Relaxed structures from a DFT study of interstitial Ru in SiC (P63mc)

They can include metastable forms and reference structures, such as a clean host or a free molecule. Learned potentials proposed many of the starting structures, and made any amorphous part.

A periodic cell (C48RuSi48, charge +3, net moment 1 μB), relaxed in DD-RSH-CAM:
97
Lattice="0 0 10.0772 9.2335 5.3309 0 0 10.6619 0" pbc="T T T"
Si 0.013 5.345 0.004
Si 4.643 7.982 0.002
Ru 1.142 11.239 1.397
C 1.577 2.647 1.867
C 0.005 5.323 1.895
C 3.075 5.303 1.88
C 6.106 5.339 1.887
C 1.568 7.947 1.895
C 4.618 7.981 1.892
C 7.645 8.047 1.893
C 3.191 10.661 1.867
C 6.169 10.672 1.881
C 4.646 13.335 1.887
C 7.708 13.306 1.89
C 8.9 5.352 2.075
Si 4.593 4.437 2.53
Si 1.543 4.48 2.539
Si 0.011 7.098 2.548
Si 3.111 7.056 2.533
Si 6.138 7.105 2.543
Si 4.694 9.746 2.531
Si 7.685 9.815 2.537
Si 6.16 12.421 2.532
Si 7.487 4.338 2.618
Si 3.178 12.458 2.59
Si 9.123 7.356 2.687
Si 1.835 9.558 2.704
C 1.547 4.436 4.414
C 4.618 4.433 4.415
C 0.012 7.103 4.43
C 3.093 7.093 4.419
C 6.165 7.1 4.427
C 4.64 9.762 4.413
C 7.704 9.778 4.42
C 3.09 12.428 4.443
C 6.161 12.43 4.417
C 9.223 7.135 4.49
C 1.579 9.739 4.491
C 7.677 15.083 4.467
Si 3.091 5.322 5.049
Si 4.629 7.986 5.049
Si 0.001 10.65 5.04
Si 6.171 10.66 5.05
Si 1.562 2.679 5.064
Si 0.007 5.327 5.052
Si 6.136 5.33 5.059
Si 1.559 7.948 5.081
Si 7.668 8.022 5.079
Si 3.127 10.653 5.07
Si 4.639 13.328 5.055
Si 7.697 13.296 5.061
C 1.557 2.674 6.938
C 0.014 5.326 6.933
C 3.086 5.328 6.931
C 6.147 5.323 6.926
C 1.56 7.973 6.942
C 4.63 7.991 6.931
C 7.692 8.012 6.939
C 0.01 10.657 6.941
C 3.115 10.651 6.936
C 6.173 10.658 6.931
C 4.635 13.328 6.931
C 7.697 13.311 6.931
Si 7.658 6.24 7.504
Si 0.011 8.837 7.511
Si 1.59 11.557 7.486
Si 4.655 11.558 7.55
Si 0.004 3.559 7.552
Si 3.108 3.561 7.55
Si 1.552 6.203 7.571
Si 4.62 6.218 7.561
Si 3.099 8.866 7.552
Si 6.156 8.891 7.569
Si 7.71 11.539 7.564
Si 6.169 14.213 7.56
C 0.004 3.566 9.45
C 3.116 3.573 9.445
C 7.654 6.245 9.398
C 0.011 8.854 9.415
C 3.107 8.866 9.445
C 1.633 11.578 9.38
C 4.674 11.566 9.439
C 1.553 6.223 9.464
C 4.629 6.219 9.455
C 6.169 8.89 9.463
C 7.719 11.555 9.458
C 6.173 14.218 9.456
Si 9.192 5.328 9.624
Si 1.563 2.75 9.993
Si 3.205 10.62 9.993
Si 3.092 5.344 10.071
Si 6.146 5.321 10.07
Si 1.566 7.999 10.071
Si 7.702 8.01 10.07
Si 6.192 10.663 10.073
Si 4.64 13.332 10.074
Si 7.696 13.324 10.071

A periodic cell (C48RuSi48, net moment 2 μB), relaxed in DD-RSH-CAM:
97
Lattice="0 0 10.0772 9.2335 5.3309 0 0 10.6619 0" pbc="T T T"
Si 4.618 2.667 0.007
Si 0 5.345 0.016
Si 3.083 5.347 0.013
Si 6.142 5.328 0.011
Si 1.541 8.004 0.009
Si 4.629 7.99 0.016
Si 7.703 7.993 0.01
Si 6.17 10.658 0.013
Si 7.684 13.316 0.011
Ru 1.286 0.76 1.411
C 4.637 2.678 1.894
C 1.601 2.827 1.906
C 6.11 5.331 1.9
C 3.087 5.352 1.897
C 1.554 7.942 1.899
C 4.631 7.988 1.902
C 7.655 8.038 1.9
C 3.234 10.635 1.904
C 6.172 10.657 1.897
C 9.232 10.681 1.902
C 7.666 13.283 1.9
C 8.994 15.808 1.908
Si 4.59 4.449 2.529
Si 1.55 4.51 2.539
Si 3.103 7.098 2.531
Si 6.152 7.099 2.536
Si 4.673 9.754 2.537
Si 7.695 9.802 2.532
Si 6.145 12.412 2.529
Si 9.22 12.441 2.535
Si 3.142 1.818 2.583
Si 9.177 7.311 2.631
Si 1.659 9.628 2.625
Si 7.563 15.026 2.567
C 3.079 1.779 4.446
C 4.604 4.44 4.423
C 7.662 4.425 4.443
C 1.541 4.472 4.428
C 3.086 7.112 4.426
C 6.159 7.103 4.43
C 4.64 9.763 4.426
C 7.7 9.781 4.427
C 6.146 12.431 4.423
C 9.23 12.446 4.429
C 9.219 7.138 4.47
C 1.553 9.749 4.467
Si 1.542 2.694 5.047
Si 9.221 5.326 5.018
Si 3.101 10.652 5.045
Si 4.621 2.669 5.056
Si 0.001 5.341 5.053
Si 3.079 5.34 5.054
Si 6.139 5.328 5.054
Si 1.545 7.977 5.069
Si 4.625 7.995 5.053
Si 7.679 8.014 5.071
Si 6.162 10.66 5.054
Si 7.683 13.316 5.054
C 1.543 2.685 6.92
C 4.622 2.669 6.935
C 0 5.336 6.938
C 3.08 5.338 6.938
C 6.144 5.329 6.932
C 9.228 5.328 6.911
C 1.544 7.984 6.941
C 4.621 7.995 6.938
C 7.686 8.008 6.943
C 3.095 10.656 6.919
C 6.161 10.661 6.938
C 7.686 13.319 6.931
Si 1.555 0.898 7.507
Si 7.679 6.226 7.537
Si 9.232 14.199 7.535
Si 3.088 3.562 7.558
Si 6.158 3.556 7.569
Si 1.541 6.215 7.577
Si 4.616 6.223 7.572
Si 3.082 8.88 7.559
Si 6.152 8.889 7.577
Si 9.231 8.892 7.559
Si 7.696 11.548 7.572
Si 4.628 11.555 7.558
C 1.589 11.576 9.331
C 3.103 3.578 9.447
C 7.655 6.229 9.421
C 4.649 11.559 9.447
C 9.223 14.174 9.418
C 6.158 3.555 9.463
C 1.542 6.223 9.468
C 4.618 6.224 9.462
C 3.09 8.866 9.452
C 6.161 8.885 9.468
C 9.223 8.905 9.452
C 7.698 11.549 9.462
Si 9.163 15.949 9.909
Si 1.546 2.745 10.031
Si 3.148 10.63 10.031
